Relaxed surfaces of TiGa3 (I4/mmm)

Miller indices refer to the conventional cell with roughly a = 3.7 Å, c = 8.7 Å. A slab's termination, or an adsorbate's site, needn't be the most stable one. Unless it was free, the lattice is the bulk crystal's, which may come from another functional.

A (112) slab (21 Ga and 7 Ti atoms), relaxed in PBEsol:
28
Lattice="5.0829 0 0 0 5.2968 0 0 0 28.263" pbc="T T F"
Ga 0.172 2.648 7.129
Ga 2.589 1.275 7.31
Ga 2.589 4.022 7.31
Ti 5.082 0 7.474
Ti 3.722 2.648 9.539
Ga 3.632 0 9.626
Ga 1.147 1.327 9.586
Ga 1.147 3.97 9.586
Ti 2.321 0 11.889
Ga 4.872 1.319 11.865
Ga 2.341 2.648 11.854
Ga 4.872 3.978 11.865
Ga 0.943 0 14.131
Ga 3.485 1.321 14.131
Ti 0.943 2.648 14.131
Ga 3.485 3.976 14.131
Ti 4.649 0 16.374
Ga 2.097 1.319 16.398
Ga 4.628 2.648 16.409
Ga 2.097 3.978 16.398
Ga 3.337 0 18.637
Ga 0.74 1.327 18.677
Ti 3.248 2.648 18.724
Ga 0.74 3.97 18.677
Ti 1.888 0 20.789
Ga 4.38 1.275 20.952
Ga 4.38 4.022 20.952
Ga 1.714 2.648 21.134

A (101) slab (30 Ga and 10 Ti atoms), relaxed in PBEsol:
40
Lattice="5.0829 0 0 -2.3231 6.9638 0 0 0 31.8936" pbc="T T F"
Ga 1.864 5.276 7.495
Ga 2.737 2.944 8.125
Ga -1.07 6.461 8.177
Ti 3.664 0.506 9.077
Ti 0.02 4.085 9.102
Ga 1.09 1.604 9.691
Ga 2.549 5.012 10.008
Ga 3.67 2.561 10.744
Ga -0.074 6.09 10.794
Ga 4.873 0.124 11.613
Ga 1.136 3.541 11.625
Ti 2.329 1.107 12.502
Ti -1.386 4.561 12.509
Ga 1.173 5.586 13.35
Ga -0.214 2.09 13.365
Ga 2.318 3.111 14.227
Ga -1.372 6.585 14.224
Ga 3.487 0.624 15.092
Ga -0.215 4.12 15.082
Ti 0.943 1.641 15.947
Ti 2.323 5.123 15.947
Ga 3.483 2.657 16.801
Ga -0.222 6.125 16.811
Ga 4.651 0.17 17.666
Ga 0.936 3.66 17.669
Ga 2.101 1.192 18.528
Ga 3.473 4.659 18.544
Ti -0.443 2.174 19.392
Ti 0.949 5.684 19.384
Ga 2.097 3.157 20.281
Ga -1.573 6.704 20.268
Ga 3.299 0.72 21.15
Ga -0.363 4.155 21.1
Ga 2.097 5.233 21.886
Ga 0.796 1.677 22.203
Ti 3.305 2.775 22.817
Ti -0.457 6.16 22.791
Ga 0.634 3.784 23.716
Ga 4.232 0.337 23.769
Ga 2.782 4.969 24.398

A (001) slab (12 Ga and 4 Ti atoms), relaxed in PBEsol with the first 8 atoms held:
16
Lattice="3.7454 0 0 0 3.7454 0 0 0 29.8846" pbc="T T F"
Ga 1.873 0 11.688
Ga 0 1.873 11.688
Ti 0 0 13.858
Ga 1.873 1.873 13.858
Ga 1.873 0 16.027
Ga 0 1.873 16.027
Ga 0 0 18.196
Ti 1.873 1.873 18.196
Ga 1.873 0 7.387
Ga 0 1.873 7.387
Ga 0 0 9.528
Ti 1.873 1.873 9.535
Ga 1.873 0 20.409
Ga 0 1.873 20.409
Ti 0 0 22.453
Ga 1.873 1.873 22.796

A (114) slab (42 Ga and 14 Ti atoms), relaxed in PBEsol:
56
Lattice="5.2968 0 0 0 13.6935 0 0 0 26.4471" pbc="T T F"
Ga 1.361 2.82 7.31
Ga 3.936 2.82 7.31
Ga 2.648 5.122 8.029
Ti 0 4.861 8.345
Ga 0 11.941 8.266
Ti 2.648 11.715 8.41
Ga 1.37 0.422 8.894
Ga 3.927 0.422 8.894
Ga 1.255 7.221 9.015
Ga 4.042 7.221 9.015
Ga 2.648 9.388 9.444
Ga 0 2.663 9.765
Ti 0 9.634 9.825
Ti 2.648 2.794 9.884
Ga 1.328 5.154 10.719
Ga 3.969 5.154 10.719
Ga 1.336 11.992 10.729
Ga 3.96 11.992 10.729
Ti 0 0.712 11.543
Ga 2.648 0.674 11.491
Ga 0 7.55 11.527
Ti 2.648 7.564 11.53
Ga 1.34 9.934 12.346
Ga 3.957 9.934 12.346
Ga 1.312 3.081 12.391
Ga 3.985 3.081 12.391
Ti 0 5.498 13.224
Ga 2.648 5.498 13.224
Ga 0 12.345 13.224
Ti 2.648 12.345 13.224
Ga 1.34 1.062 14.102
Ga 3.957 1.062 14.102
Ga 1.312 7.915 14.056
Ga 3.985 7.915 14.056
Ga 0 3.446 14.92
Ti 2.648 3.432 14.917
Ti 0 10.284 14.904
Ga 2.648 10.322 14.956
Ga 1.328 5.843 15.728
Ga 3.969 5.843 15.728
Ga 1.336 12.698 15.718
Ga 3.96 12.698 15.718
Ti 0 1.362 16.622
Ti 2.648 8.203 16.563
Ga 0 8.334 16.682
Ga 2.648 1.609 17.003
Ga 1.255 3.775 17.432
Ga 4.042 3.775 17.432
Ga 1.37 10.574 17.553
Ga 3.927 10.574 17.553
Ti 2.648 12.975 18.037
Ti 0 6.135 18.102
Ga 0 12.749 18.181
Ga 2.648 5.874 18.418
Ga 1.361 8.176 19.137
Ga 3.936 8.176 19.137

A (213) slab (48 Ga and 16 Ti atoms), relaxed in PBEsol:
64
Lattice="8.3749 0 0 -1.675 10.0269 0 0 0 26.2958" pbc="T T F"
Ga 6.728 5.623 7.587
Ga 0.018 3.73 7.666
Ga -0.857 8.993 7.817
Ti 1.615 1.653 8.229
Ti 0.706 6.694 8.218
Ga 2.368 4.429 8.42
Ga 1.628 9.303 8.384
Ga 4.282 1.782 8.64
Ga 3.352 7.069 8.567
Ga 4.977 4.634 9.075
Ga 4.282 9.733 9.052
Ti 6.744 2.513 9.533
Ti 5.914 7.485 9.469
Ga -0.041 0.285 9.849
Ga -0.789 5.198 9.998
Ga 0.829 2.992 10.302
Ga -0.028 8.052 10.293
Ga 2.501 0.63 10.632
Ga 1.67 5.72 10.626
Ti 3.367 3.331 10.853
Ti 2.492 8.381 10.99
Ga 4.208 6.084 11.205
Ga 5.028 1.038 11.305
Ga 5.027 8.801 11.634
Ga 5.848 3.778 11.667
Ga 7.539 1.479 12.066
Ga 6.686 6.505 12.068
Ti -0.024 4.206 12.463
Ti -0.851 9.224 12.468
Ga 1.663 1.9 12.814
Ga 0.812 6.921 12.832
Ga 2.524 4.609 13.09
Ga 1.664 9.638 13.205
Ga 4.199 2.32 13.481
Ga 3.376 7.326 13.464
Ti 5.887 0.014 13.833
Ti 5.039 5.023 13.827
Ga 6.698 2.741 14.229
Ga 5.876 7.742 14.228
Ga 0.014 0.442 14.629
Ga -0.839 5.446 14.662
Ga 0.834 3.182 14.991
Ga -0.02 8.163 15.091
Ti 1.695 5.866 15.306
Ti 2.495 0.889 15.442
Ga 3.362 3.591 15.664
Ga 2.517 8.527 15.67
Ga 5.033 1.229 15.994
Ga 4.216 6.195 16.002
Ga 4.976 9.049 16.298
Ga 5.903 3.935 16.447
Ti 7.494 1.707 16.763
Ti 6.648 6.762 16.827
Ga -0.095 4.514 17.244
Ga -0.789 9.613 17.221
Ga 1.58 2.438 17.655
Ga 0.835 7.178 17.729
Ga 2.56 4.944 17.912
Ga 1.819 9.818 17.876
Ti 4.247 2.567 18.067
Ti 3.481 7.553 18.077
Ga 5.044 5.254 18.479
Ga 5.844 0.49 18.63
Ga 5.834 8.624 18.709

A (215) slab (54 Ga and 18 Ti atoms), relaxed in PBEsol:
72
Lattice="7.3411 0 0 -2.2132 13.7577 0 0 0 25.5466" pbc="T T F"
Ga 4.333 3.683 7.445
Ga -0.464 10.895 7.462
Ga 2.077 11.628 7.575
Ti 1.85 3.295 8.095
Ti 4.411 10.258 8.084
Ga 6.514 2.613 8.195
Ga 1.662 9.178 8.279
Ga -1.045 8.347 8.37
Ga 3.627 1.38 8.475
Ga 0.959 0.81 8.767
Ga 3.654 7.708 8.785
Ti 3.485 13.575 9.172
Ti 0.983 6.773 9.264
Ga 3.071 5.181 9.384
Ga 5.692 5.887 9.402
Ga -1.783 12.042 9.505
Ga 0.797 12.757 9.551
Ga 0.185 4.212 10.004
Ga 2.744 11.03 10.148
Ti 4.73 3.336 10.372
Ti -0.016 10.207 10.392
Ga 4.665 9.329 10.644
Ga 2.05 2.456 10.666
Ga 6.683 1.643 10.874
Ga 1.936 8.496 10.971
Ga 3.974 0.756 11.28
Ga -0.788 7.618 11.257
Ti 3.806 6.688 11.486
Ti -0.987 13.603 11.518
Ga 1.132 5.852 11.872
Ga 3.678 12.77 11.861
Ga 5.769 5.025 12.154
Ga 0.951 11.906 12.232
Ga 3.012 4.123 12.431
Ga -1.772 11.025 12.436
Ti 0.302 3.269 12.773
Ti 2.866 10.148 12.773
Ga 4.934 2.415 13.115
Ga 0.163 9.271 13.111
Ga 4.781 8.389 13.315
Ga 2.177 1.513 13.393
Ga 6.814 0.686 13.675
Ga 2.055 7.526 13.686
Ti -0.621 6.693 14.028
Ti 1.926 13.607 14.061
Ga 3.972 5.781 14.267
Ga -0.821 12.678 14.289
Ga 3.797 11.8 14.575
Ga 1.263 4.895 14.672
Ga 5.896 4.081 14.88
Ga 1.068 10.966 14.902
Ti 3.215 3.201 15.175
Ti -1.593 10.089 15.154
Ga 2.989 9.266 15.399
Ga 0.419 2.326 15.543
Ga 4.936 7.538 15.995
Ga 0.174 8.254 16.042
Ga 2.254 0.651 16.144
Ga 4.875 1.356 16.163
Ti 4.75 13.523 16.282
Ti 2.247 6.721 16.374
Ga -0.355 5.728 16.78
Ga 2.079 12.587 16.762
Ga 4.319 5.158 17.071
Ga -0.564 11.948 17.176
Ga 4.07 11.117 17.268
Ga 1.432 3.925 17.352
Ti 6.095 3.243 17.452
Ti 1.322 10.038 17.462
Ga 3.656 8.667 17.972
Ga 3.613 2.855 18.102
Ga -1.144 9.4 18.085

A (113) slab (66 Ga and 22 Ti atoms), relaxed in PBEsol:
88
Lattice="5.2968 0 0 0 23.53 0 0 0 25.4428" pbc="T T F"
Ga 1.344 2.919 7.301
Ga 3.953 2.919 7.301
Ga 2.648 5.338 7.658
Ga 0 17.169 7.877
Ti 0 5.109 7.985
Ti 2.648 16.872 8.017
Ga 1.38 19.388 8.303
Ga 3.917 19.388 8.303
Ga 1.276 7.581 8.372
Ga 4.021 7.581 8.372
Ga 2.648 10.132 8.641
Ga 0 21.803 8.56
Ti 2.648 21.724 8.928
Ti 0 9.953 8.99
Ga 1.349 0.675 9.096
Ga 3.948 0.675 9.096
Ga 1.254 12.426 9.24
Ga 4.043 12.426 9.24
Ga 2.648 14.68 9.339
Ga 0 3.106 9.716
Ti 0 14.99 9.708
Ti 2.648 3.252 9.801
Ga 1.326 5.694 10.304
Ga 3.971 5.694 10.304
Ga 1.344 17.455 10.291
Ga 3.953 17.455 10.291
Ga 0 8.151 10.842
Ti 2.648 8.254 10.756
Ga 2.648 19.919 10.778
Ti 0 19.972 10.795
Ga 1.302 22.458 11.232
Ga 3.995 22.458 11.232
Ga 1.337 10.684 11.291
Ga 3.96 10.684 11.291
Ga 2.648 1.323 11.64
Ti 2.648 13.167 11.65
Ti 0 1.395 11.695
Ga 0 13.13 11.7
Ga 1.34 15.621 12.139
Ga 3.956 15.621 12.139
Ga 1.32 3.877 12.235
Ga 3.977 3.877 12.235
Ga 2.648 6.439 12.72
Ga 0 18.125 12.723
Ti 2.648 18.162 12.691
Ti 0 6.402 12.752
Ga 1.329 20.687 13.208
Ga 3.968 20.687 13.208
Ga 1.308 8.943 13.304
Ga 3.989 8.943 13.304
Ga 2.648 11.434 13.743
Ti 2.648 23.169 13.747
Ti 0 11.397 13.793
Ga 0 23.24 13.803
Ga 1.347 2.106 14.211
Ga 3.95 2.106 14.211
Ga 1.312 13.88 14.152
Ga 3.985 13.88 14.152
Ti 2.648 4.592 14.648
Ga 2.648 16.413 14.601
Ga 0 4.645 14.665
Ti 0 16.309 14.687
Ga 1.323 18.87 15.139
Ga 3.974 18.87 15.139
Ga 1.305 7.109 15.152
Ga 3.992 7.109 15.152
Ti 0 21.312 15.642
Ti 2.648 9.573 15.735
Ga 2.648 21.457 15.727
Ga 0 9.884 16.104
Ga 1.394 12.138 16.203
Ga 3.903 12.138 16.203
Ga 1.299 0.358 16.347
Ga 3.997 0.358 16.347
Ti 0 2.839 16.515
Ti 2.648 14.61 16.453
Ga 0 14.432 16.802
Ga 2.648 2.761 16.883
Ga 1.268 5.176 17.14
Ga 4.028 5.176 17.14
Ga 1.372 16.982 17.071
Ga 3.924 16.982 17.071
Ti 0 7.692 17.426
Ti 2.648 19.455 17.458
Ga 2.648 7.395 17.566
Ga 0 19.226 17.785
Ga 1.304 21.645 18.142
Ga 3.992 21.645 18.142

A (103) slab (42 Ga and 14 Ti atoms), relaxed in PBEsol:
56
Lattice="7.3411 0 0 1.9109 7.2429 0 0 0 30.7243" pbc="T T F"
Ga 4.944 6.421 7.686
Ga 6.561 2.149 7.848
Ga 7.503 5.772 7.767
Ti 1.627 1.358 8.613
Ti 2.613 5.265 8.607
Ga 4.362 0.94 9.016
Ga 5.263 4.252 9
Ga 7.99 3.705 9.443
Ga 6.905 0.113 9.513
Ga 3.299 3.01 10.137
Ga 4.328 6.596 10.327
Ti 6.112 2.284 10.79
Ti 7.032 5.87 10.777
Ga 1.453 1.558 11.364
Ga 2.383 5.178 11.359
Ga 4.161 0.857 11.891
Ga 5.095 4.447 11.882
Ga 6.885 0.121 12.469
Ga 7.838 3.742 12.466
Ti 3.218 3.027 13.076
Ti 4.182 6.64 13.089
Ga 6.879 5.933 13.633
Ga 5.931 2.308 13.652
Ga 1.307 1.593 14.214
Ga 2.248 5.215 14.203
Ga 4.022 0.879 14.785
Ga 4.975 4.495 14.78
Ti 6.736 0.16 15.362
Ti 7.692 3.781 15.362
Ga 3.067 3.067 15.945
Ga 4.02 6.683 15.94
Ga 5.795 2.347 16.521
Ga 6.736 5.969 16.511
Ga 1.163 1.629 17.091
Ga 2.112 5.254 17.073
Ti 3.861 0.922 17.635
Ti 4.824 4.535 17.648
Ga 6.587 0.199 18.255
Ga 7.545 3.82 18.259
Ga 2.947 3.115 18.842
Ga 3.882 6.705 18.833
Ga 5.659 2.384 19.365
Ga 6.59 6.004 19.36
Ti 1.01 1.692 19.947
Ti 1.93 5.278 19.934
Ga 3.714 0.966 20.397
Ga 4.744 4.552 20.588
Ga 6.568 0.206 21.212
Ga 7.394 3.857 21.281
Ga 2.78 3.31 21.724
Ga 3.681 6.622 21.708
Ti 5.43 2.297 22.117
Ti 6.416 6.204 22.112
Ga 1.482 5.413 22.876
Ga 3.098 1.141 23.039
Ga 0.54 1.79 22.958

A (110) slab (36 Ga and 12 Ti atoms), relaxed in PBEsol:
48
Lattice="5.2968 0 0 0 8.6769 0 0 0 30.5903" pbc="T T F"
Ga 1.324 2.169 7.509
Ga 3.973 2.169 7.509
Ga 0 4.372 8.492
Ga 2.648 8.644 8.492
Ti 0 0.12 8.78
Ti 2.648 4.218 8.78
Ga 1.324 6.508 9.629
Ga 3.973 6.508 9.629
Ga 1.324 2.169 10.107
Ga 3.973 2.169 10.107
Ti 2.648 0 11.338
Ti 0 4.338 11.338
Ga 2.648 4.407 11.336
Ga 0 8.608 11.336
Ga 1.324 6.508 12.519
Ga 3.973 6.508 12.519
Ga 1.324 2.169 12.717
Ga 3.973 2.169 12.717
Ti 2.648 4.341 13.966
Ga 0 4.353 13.977
Ti 0 8.675 13.966
Ga 2.648 8.662 13.977
Ga 1.324 6.508 15.228
Ga 3.973 6.508 15.228
Ga 1.324 2.169 15.363
Ga 3.973 2.169 15.363
Ga 0 0.015 16.613
Ti 2.648 0.002 16.624
Ti 0 4.336 16.624
Ga 2.648 4.324 16.613
Ga 1.324 6.508 17.873
Ga 3.973 6.508 17.873
Ga 1.324 2.169 18.071
Ga 3.973 2.169 18.071
Ti 0 0 19.253
Ga 2.648 0.069 19.254
Ga 0 4.269 19.254
Ti 2.648 4.339 19.253
Ga 1.324 6.508 20.483
Ga 3.973 6.508 20.483
Ga 1.324 2.169 20.961
Ga 3.973 2.169 20.961
Ti 0 4.459 21.81
Ti 2.648 8.557 21.81
Ga 0 0.033 22.098
Ga 2.648 4.305 22.098
Ga 1.324 6.508 23.081
Ga 3.973 6.508 23.081

A (301) slab (54 Ga and 18 Ti atoms), relaxed in PBEsol:
72
Lattice="7.4908 0 0 -1.8727 13.1494 0 0 0 25.8216" pbc="T T F"
Ga -0.005 4.915 7.383
Ga 1.888 6.604 7.601
Ga 5.595 6.602 7.59
Ti 3.744 8.533 8.063
Ti -0.001 8.56 8.083
Ga 1.851 10.526 8.143
Ga 5.64 10.523 8.164
Ga 3.744 12.243 8.383
Ga 1.909 0.293 8.538
Ga 0.005 2.022 8.843
Ga 3.746 2.121 8.759
Ti 5.674 4.049 9.23
Ti 1.813 4.064 9.23
Ga 3.747 6.061 9.37
Ga -0.005 6.228 9.628
Ga 1.876 8.284 9.899
Ga 5.608 8.265 9.895
Ga 0.01 10.559 9.99
Ga 3.735 10.347 10.174
Ti 1.879 12.617 10.342
Ti 5.616 12.611 10.327
Ga 5.595 1.539 10.538
Ga 1.895 1.68 10.774
Ga 3.75 3.763 11.025
Ga -0.008 3.709 11.097
Ga 1.894 5.891 11.39
Ga 5.592 5.903 11.401
Ti -0.004 8.037 11.749
Ti 3.748 8.038 11.75
Ga 1.847 10.196 11.986
Ga 5.643 10.208 11.973
Ga 0 12.333 12.196
Ga 3.747 12.368 12.204
Ga -0.027 1.342 12.553
Ga 3.773 1.339 12.563
Ti 1.907 3.493 12.923
Ti 5.584 3.496 12.899
Ga 0.027 5.646 13.268
Ga 3.717 5.649 13.259
Ga 1.871 7.77 13.618
Ga 5.618 7.804 13.625
Ga -0.025 9.93 13.849
Ga 3.771 9.942 13.835
Ti 1.87 12.1 14.072
Ti 5.622 12.101 14.072
Ga 1.898 1.085 14.42
Ga 5.596 1.098 14.432
Ga 0.008 3.279 14.724
Ga 3.74 3.225 14.797
Ga 5.596 5.308 15.047
Ga 1.896 5.449 15.284
Ti 0.002 7.526 15.495
Ti 3.74 7.52 15.48
Ga 1.883 9.791 15.648
Ga 5.608 9.578 15.832
Ga 0.01 11.872 15.927
Ga 3.743 11.854 15.922
Ga 0.005 0.76 16.194
Ga 3.744 0.927 16.451
Ti 1.817 2.939 16.591
Ti 5.677 2.924 16.592
Ga -0.005 4.966 16.979
Ga 3.745 4.868 17.063
Ga 5.581 6.695 17.283
Ga 1.874 7.894 17.438
Ga -0.022 9.615 17.657
Ga 3.767 9.612 17.678
Ti 5.619 11.577 17.739
Ti 1.874 11.605 17.759
Ga 1.895 0.386 18.232
Ga 5.603 0.384 18.22
Ga 0.005 2.073 18.439

A (312) slab (27 Ga and 9 Ti atoms), relaxed in PBEsol:
36
Lattice="5.0829 0 0 -0.4367 10.4792 0 0 0 23.8407" pbc="T T F"
Ga 3.665 7.962 7.311
Ga 2.814 5.574 7.385
Ga 1.067 2.391 7.49
Ti -0.391 10.422 7.53
Ga 3.55 1.93 8.218
Ga 2.117 9.83 8.323
Ga -0.085 4.653 8.357
Ti 0.97 7.24 8.516
Ti 2.286 3.908 9.543
Ga 3.498 6.604 9.677
Ga 4.625 9.124 9.703
Ga 1.182 1.174 9.754
Ga 4.814 3.186 10.628
Ga 0.903 5.817 10.749
Ti 3.71 0.614 10.785
Ga 2.087 8.507 10.771
Ga 3.467 5.173 11.833
Ga 2.323 2.562 11.92
Ti 4.646 7.802 11.92
Ga 0.743 10.43 12.008
Ti 0.936 4.511 13.056
Ga 2.122 7.097 13.07
Ga 3.306 9.787 13.091
Ga 4.915 1.938 13.213
Ga 3.465 3.95 14.087
Ga 4.668 6.48 14.138
Ga 0.711 8.999 14.163
Ti 2.36 1.216 14.298
Ti 3.24 8.364 15.324
Ga 4.732 0.471 15.483
Ga 2.092 5.774 15.518
Ga 1.096 3.194 15.623
Ti 4.601 5.182 16.311
Ga 3.579 2.733 16.351
Ga 0.544 7.642 16.529
Ga 1.396 10.029 16.456
